Relaxed structures: Fm-3m BaO(100) on I4/mmm Sr3Ti2O7(001)

1 cell of BaO(100) on 1 of Sr3Ti2O7(001), with [01-1] along [010]; the film is strained by −0.1% and −0.1% in the plane and +0.3% along its normal. The learned potential PET-MAD placed the film on the substrate, for up to three pairs of terminations. DFT then relaxed up to 6 Å on each side of the interface, with the rest of the substrate held and the rest of the film rigid, and the same atoms of each slab alone.

The interface (7 Ba, 21 O, 6 Sr and 4 Ti atoms), relaxed in r2SCAN+rVV10:
38
Lattice="3.896 0 0 0 3.896 0 0 0 50.4" pbc="T T F"
O 3.892 3.893 6.643
Sr 1.956 1.951 6.844
Ti 0.005 0.002 8.552
O 3.895 1.946 8.592
O 1.947 3.894 8.592
Sr 1.953 1.949 10.575
O 3.894 3.894 10.56
Ti 0 0 12.529
O 1.948 0 12.5
O 0 1.948 12.5
Sr 1.948 1.948 14.297
O 0 0 14.486
O 1.948 1.948 16.772
Sr 0 0 16.961
Ti 1.948 1.948 18.729
O 1.948 0 18.759
O 0 1.948 18.759
Sr 0 0.001 20.711
O 1.949 1.949 20.704
O 1.949 0.003 22.661
Ti 1.95 1.948 22.681
O 0.001 1.95 22.661
Sr 0.002 0.002 24.483
O 1.949 1.951 24.623
O 0.003 0.004 27.094
Ba 1.951 1.953 27.2
Ba 0.006 0.005 29.947
O 1.956 1.953 29.976
O 0.007 0.006 32.704
Ba 1.955 1.954 32.704
Ba 0.007 0.006 35.471
O 1.955 1.954 35.471
O 0.007 0.006 38.238
Ba 1.955 1.954 38.238
Ba 0.01 0.009 41.019
O 1.947 1.958 41.077
O 0.002 3.893 43.613
Ba 1.954 1.952 43.752

The strained slab of Fm-3m BaO(100) alone (7 Ba and 7 O atoms), relaxed in r2SCAN+rVV10:
14
Lattice="3.896 0 0 0 3.896 0 0 0 30.24" pbc="T T F"
Ba 1.957 1.956 6.846
O 0.008 0.006 6.984
O 1.957 1.957 9.495
Ba 0.01 0.008 9.576
O 0.011 0.008 12.353
Ba 1.959 1.956 12.353
Ba 0.011 0.008 15.12
O 1.959 1.956 15.12
O 0.011 0.008 17.887
Ba 1.959 1.956 17.887
Ba 0.014 0.012 20.668
O 1.951 1.96 20.725
O 0.006 0 23.261
Ba 1.958 1.955 23.401
